Relaxed structures from a DFT study of AsH3 adsorbed on Si0.5Ge0.5(100)-(2×1), with one Cl on each dimer atom

They can include metastable forms and reference structures, such as a clean host or a free molecule. Learned potentials proposed many of the starting structures, and made any amorphous part.

A slab (AsCl8Ge28H19Si28), relaxed in r2SCAN+rVV10 with the first 32 atoms held:
84
Lattice="11.0667 0 0 0 11.0667 0 0 0 28" pbc="T T F"
H 3.596 0.844 5.008
H 9.13 0.837 5.006
H 4.705 1.918 5.013
H 10.255 1.961 5.027
H 0.814 3.579 5.035
H 6.37 3.603 5.013
H 1.926 4.693 5.019
H 7.489 4.716 5.039
H 9.122 6.337 5.039
H 3.593 6.367 5
H 4.722 7.495 5.027
H 10.248 7.492 5.04
H 0.82 9.111 5.042
H 6.348 9.117 5.04
H 1.931 10.231 5.012
H 7.464 10.232 5.009
Ge 2.767 0 5.954
Ge 8.3 0 5.954
Si 0 2.767 5.954
Ge 5.533 2.767 5.954
Ge 2.767 5.533 5.954
Si 8.3 5.533 5.954
Si 0 8.3 5.954
Si 5.533 8.3 5.954
Si 1.383 1.383 7.337
Ge 6.917 1.383 7.337
Si 4.15 4.15 7.337
Ge 9.683 4.15 7.337
Si 1.383 6.917 7.337
Si 6.917 6.917 7.337
Ge 4.15 9.683 7.337
Ge 9.683 9.683 7.337
Si 2.725 2.804 8.668
Si 0.047 5.513 8.697
Ge 5.537 5.533 8.717
Ge 2.753 8.28 8.735
Si 8.258 8.301 8.682
Si 5.546 11.048 8.71
Ge 0.001 0.044 8.757
Ge 8.331 2.743 8.78
Ge 4.114 1.383 9.986
Ge 9.66 6.897 9.986
Si 1.366 4.126 10.12
Si 6.937 4.164 10.061
Si 1.401 9.702 10.059
Si 9.715 1.4 10.215
Ge 4.163 6.922 10.209
Ge 6.904 9.665 10.156
Ge 5.537 2.774 11.367
Si 8.281 5.541 11.374
Ge 11.054 8.321 11.363
Si 2.769 11.057 11.375
Si 0.035 2.766 11.565
Ge 2.729 5.491 11.589
Si 5.537 8.306 11.629
Ge 8.337 11.061 11.612
Si 1.434 1.296 12.824
Si 6.969 6.846 12.847
Si 4.103 9.768 12.846
Ge 6.832 1.415 12.925
Ge 4.218 4.098 12.933
Ge 9.653 4.228 12.862
Ge 1.294 6.963 12.916
Si 9.773 9.628 12.892
Si 5.016 0.444 14.128
Ge 3.27 2.181 14.113
Ge 7.761 3.324 14.131
Si 6.038 5.093 14.122
Si 10.549 6.035 14.147
Ge 8.814 7.779 14.085
Ge 2.245 8.879 14.089
Si 0.479 10.608 14.078
Cl 11.05 0.067 15.994
Cl 5.562 5.629 16.04
Cl 5.504 10.996 16.046
Cl 2.72 2.685 16.142
Cl 11.011 5.54 16.076
Cl 8.268 8.329 16.107
Cl 2.749 8.393 16.137
Cl 8.271 2.844 16.176
H 5.15 8.157 17.879
H 6.677 7.088 18.998
As 6.114 8.495 18.999
H 5.087 8.137 20.058

A slab (AsCl8Ge28H19Si28), relaxed in r2SCAN+rVV10 with the first 32 atoms held:
84
Lattice="11.0667 0 0 0 11.0667 0 0 0 28" pbc="T T F"
H 3.596 0.844 5.008
H 9.13 0.837 5.006
H 4.705 1.918 5.013
H 10.255 1.961 5.027
H 0.814 3.579 5.035
H 6.37 3.603 5.013
H 1.926 4.693 5.019
H 7.489 4.716 5.039
H 9.122 6.337 5.039
H 3.593 6.367 5
H 4.722 7.495 5.027
H 10.248 7.492 5.04
H 0.82 9.111 5.042
H 6.348 9.117 5.04
H 1.931 10.231 5.012
H 7.464 10.232 5.009
Ge 2.767 0 5.954
Ge 8.3 0 5.954
Si 0 2.767 5.954
Ge 5.533 2.767 5.954
Ge 2.767 5.533 5.954
Si 8.3 5.533 5.954
Si 0 8.3 5.954
Si 5.533 8.3 5.954
Si 1.383 1.383 7.337
Ge 6.917 1.383 7.337
Si 4.15 4.15 7.337
Ge 9.683 4.15 7.337
Si 1.383 6.917 7.337
Si 6.917 6.917 7.337
Ge 4.15 9.683 7.337
Ge 9.683 9.683 7.337
Si 2.725 2.804 8.668
Si 0.047 5.514 8.697
Ge 5.537 5.533 8.717
Ge 2.753 8.28 8.735
Si 8.259 8.301 8.682
Si 5.546 11.048 8.71
Ge 0.001 0.043 8.757
Ge 8.331 2.743 8.78
Ge 4.114 1.382 9.987
Ge 9.66 6.897 9.987
Si 1.366 4.126 10.12
Si 6.937 4.164 10.061
Si 1.4 9.701 10.059
Si 9.714 1.4 10.215
Ge 4.163 6.922 10.208
Ge 6.904 9.665 10.156
Ge 5.537 2.774 11.367
Si 8.28 5.54 11.374
Ge 11.054 8.321 11.366
Si 2.769 11.056 11.375
Si 0.034 2.766 11.564
Ge 2.728 5.491 11.59
Si 5.537 8.306 11.629
Ge 8.338 11.06 11.613
Si 1.433 1.296 12.823
Si 6.97 6.846 12.846
Si 4.103 9.767 12.846
Ge 6.833 1.415 12.925
Ge 4.219 4.098 12.933
Ge 9.653 4.228 12.86
Ge 1.295 6.964 12.919
Si 9.772 9.628 12.895
Si 5.016 0.444 14.127
Ge 3.27 2.179 14.11
Ge 7.762 3.324 14.131
Si 6.04 5.093 14.122
Si 10.546 6.035 14.145
Ge 8.812 7.78 14.088
Ge 2.247 8.88 14.092
Si 0.479 10.609 14.08
Cl 11.053 0.07 15.996
Cl 5.565 5.631 16.04
Cl 5.498 10.999 16.048
Cl 2.721 2.684 16.14
Cl 11 5.535 16.075
Cl 8.261 8.315 16.111
Cl 2.76 8.397 16.138
Cl 8.272 2.844 16.176
H 2.566 5.389 17.55
As 3.119 5.839 18.885
H 3.209 4.409 19.383
H 1.725 6.001 19.461

A slab (AsCl8Ge28H19Si28), relaxed in r2SCAN+rVV10 with the first 32 atoms held:
84
Lattice="11.0667 0 0 0 11.0667 0 0 0 28" pbc="T T F"
H 3.596 0.844 5.008
H 9.13 0.837 5.006
H 4.705 1.918 5.013
H 10.255 1.961 5.027
H 0.814 3.579 5.035
H 6.37 3.603 5.013
H 1.926 4.693 5.019
H 7.489 4.716 5.039
H 9.122 6.337 5.039
H 3.593 6.367 5
H 4.722 7.495 5.027
H 10.248 7.492 5.04
H 0.82 9.111 5.042
H 6.348 9.117 5.04
H 1.931 10.231 5.012
H 7.464 10.232 5.009
Ge 2.767 0 5.954
Ge 8.3 0 5.954
Si 0 2.767 5.954
Ge 5.533 2.767 5.954
Ge 2.767 5.533 5.954
Si 8.3 5.533 5.954
Si 0 8.3 5.954
Si 5.533 8.3 5.954
Si 1.383 1.383 7.337
Ge 6.917 1.383 7.337
Si 4.15 4.15 7.337
Ge 9.683 4.15 7.337
Si 1.383 6.917 7.337
Si 6.917 6.917 7.337
Ge 4.15 9.683 7.337
Ge 9.683 9.683 7.337
Si 2.725 2.805 8.668
Si 0.047 5.514 8.697
Ge 5.537 5.533 8.717
Ge 2.753 8.28 8.735
Si 8.259 8.301 8.682
Si 5.546 11.048 8.709
Ge 0.001 0.043 8.757
Ge 8.331 2.743 8.779
Ge 4.114 1.383 9.986
Ge 9.66 6.898 9.987
Si 1.366 4.126 10.12
Si 6.937 4.164 10.061
Si 1.4 9.701 10.059
Si 9.715 1.4 10.215
Ge 4.163 6.922 10.208
Ge 6.904 9.665 10.156
Ge 5.537 2.774 11.367
Si 8.281 5.541 11.373
Ge 11.054 8.321 11.366
Si 2.769 11.056 11.375
Si 0.034 2.766 11.565
Ge 2.728 5.491 11.59
Si 5.537 8.306 11.628
Ge 8.338 11.06 11.612
Si 1.434 1.296 12.824
Si 6.969 6.846 12.845
Si 4.103 9.768 12.845
Ge 6.833 1.415 12.925
Ge 4.218 4.097 12.933
Ge 9.653 4.228 12.86
Ge 1.295 6.963 12.919
Si 9.773 9.628 12.895
Si 5.015 0.444 14.127
Ge 3.271 2.18 14.11
Ge 7.761 3.324 14.13
Si 6.04 5.093 14.12
Si 10.546 6.036 14.146
Ge 8.812 7.78 14.087
Ge 2.248 8.88 14.092
Si 0.48 10.608 14.079
Cl 11.054 0.069 15.995
Cl 5.565 5.632 16.038
Cl 5.498 10.999 16.047
Cl 2.725 2.689 16.141
Cl 11 5.537 16.076
Cl 8.259 8.316 16.109
Cl 2.764 8.397 16.137
Cl 8.271 2.845 16.175
H 2.537 5.43 17.604
As 3.234 5.769 18.905
H 3.439 4.301 19.228
H 1.917 5.798 19.657
